Relaxed surfaces of Pt2BiTe3 (P-3m1)

Miller indices refer to the conventional cell with roughly a = 8.2 Å, c = 5.3 Å. A slab's termination, or an adsorbate's site, needn't be the most stable one. Unless it was free, the lattice is the bulk crystal's, which may come from another functional.

A (0001) slab with C added as an adsorbate (4 Bi, 1 C, 8 Pt and 12 Te atoms), relaxed in r2SCAN with the first 12 atoms held:
25
Lattice="8.1712 0 0 -4.0856 7.0765 0 0 0 22.9901" pbc="T T F"
Bi 4.086 2.359 5.989
Te 0 2.393 6.226
Te -2.013 5.88 6.226
Te 2.013 5.88 6.226
Pt 0 0 7.539
Pt 4.086 0.006 7.531
Pt 2.048 3.535 7.531
Pt 6.123 3.535 7.531
Te 2.096 1.21 8.821
Te 6.075 1.21 8.821
Te 4.086 4.656 8.821
Bi 0 4.718 9.074
Te -2.013 5.776 11.55
Bi 4.201 2.309 11.647
Te 2.066 5.942 11.686
Te 0.127 2.52 11.75
Pt 0.11 0.09 12.986
Pt -0.071 6.959 12.956
Pt -1.92 3.594 13.068
Pt 2.168 3.628 13.057
Te 2.146 1.226 14.301
Te 4.206 4.799 14.322
C 5.228 0.118 14.509
Te 6.676 1.526 14.737
Bi 0.73 5.167 15.197

A (0001) slab (4 Bi, 8 Pt and 12 Te atoms), relaxed in r2SCAN with the first 12 atoms held:
24
Lattice="8.1712 0 0 -4.0856 7.0765 0 0 0 22.9901" pbc="T T F"
Bi 4.086 2.359 5.989
Te 0 2.393 6.226
Te -2.013 5.88 6.226
Te 2.013 5.88 6.226
Pt 0 0 7.539
Pt 4.086 0.006 7.531
Pt 2.048 3.535 7.531
Pt 6.123 3.535 7.531
Te 2.096 1.21 8.821
Te 6.075 1.21 8.821
Te 4.086 4.656 8.821
Bi 0 4.718 9.074
Bi 4.075 2.352 11.421
Te -0.011 2.413 11.674
Te -2.002 5.861 11.675
Te 1.98 5.861 11.675
Pt 2.026 3.535 12.965
Pt 6.124 3.535 12.965
Pt -0.011 7.064 12.965
Pt 4.075 7.07 12.957
Te 2.061 1.19 14.272
Te 6.089 1.19 14.272
Te 4.075 4.677 14.272
Bi -0.01 4.712 14.517

A (0001) slab with CH3 added as an adsorbate (4 Bi, 1 C, 3 H, 8 Pt and 12 Te atoms), relaxed in r2SCAN with the first 12 atoms held:
28
Lattice="8.1712 0 0 -4.0856 7.0765 0 0 0 22.9901" pbc="T T F"
Bi 4.086 2.359 5.989
Te 0 2.393 6.226
Te -2.013 5.88 6.226
Te 2.013 5.88 6.226
Pt 0 0 7.539
Pt 4.086 0.006 7.531
Pt 2.048 3.535 7.531
Pt 6.123 3.535 7.531
Te 2.096 1.21 8.821
Te 6.075 1.21 8.821
Te 4.086 4.656 8.821
Bi 0 4.718 9.074
Bi 4.083 2.359 11.439
Te -0.002 2.41 11.658
Te -2.001 5.871 11.659
Te 1.995 5.872 11.659
Pt 4.083 0.022 12.983
Pt 8.169 0 12.965
Pt 2.059 3.527 12.982
Pt 6.108 3.527 12.982
Te 2.07 1.197 14.283
Te 6.096 1.197 14.283
Te 4.083 4.683 14.283
Bi -0.002 4.716 14.46
C 0.004 4.694 16.767
H 0.546 3.808 17.09
H -1.029 4.663 17.104
H 0.5 5.599 17.109

A (0001) slab with CH3 added as an adsorbate (4 Bi, 1 C, 3 H, 8 Pt and 12 Te atoms), relaxed in r2SCAN with the first 12 atoms held:
28
Lattice="8.1712 0 0 -4.0856 7.0765 0 0 0 22.9901" pbc="T T F"
Bi 4.086 2.359 5.989
Te 0 2.393 6.226
Te -2.013 5.88 6.226
Te 2.013 5.88 6.226
Pt 0 0 7.539
Pt 4.086 0.006 7.531
Pt 2.048 3.535 7.531
Pt 6.123 3.535 7.531
Te 2.096 1.21 8.821
Te 6.075 1.21 8.821
Te 4.086 4.656 8.821
Bi 0 4.718 9.074
Bi 4.073 2.366 11.445
Te -1.732 5.717 11.548
Te -0.011 2.347 11.694
Te 2.047 5.912 11.694
Pt -3.968 7.009 12.773
Pt -2.03 3.521 13
Pt 2.031 3.545 12.954
Pt 0.021 7.073 13
Te 2.016 1.133 14.18
Te 4.113 4.764 14.18
Te 5.89 1.317 14.498
Bi 0.027 4.702 14.538
H 3.89 2.472 16.045
C 4.807 1.943 16.282
H 4.587 1.035 16.841
H 5.482 2.586 16.841
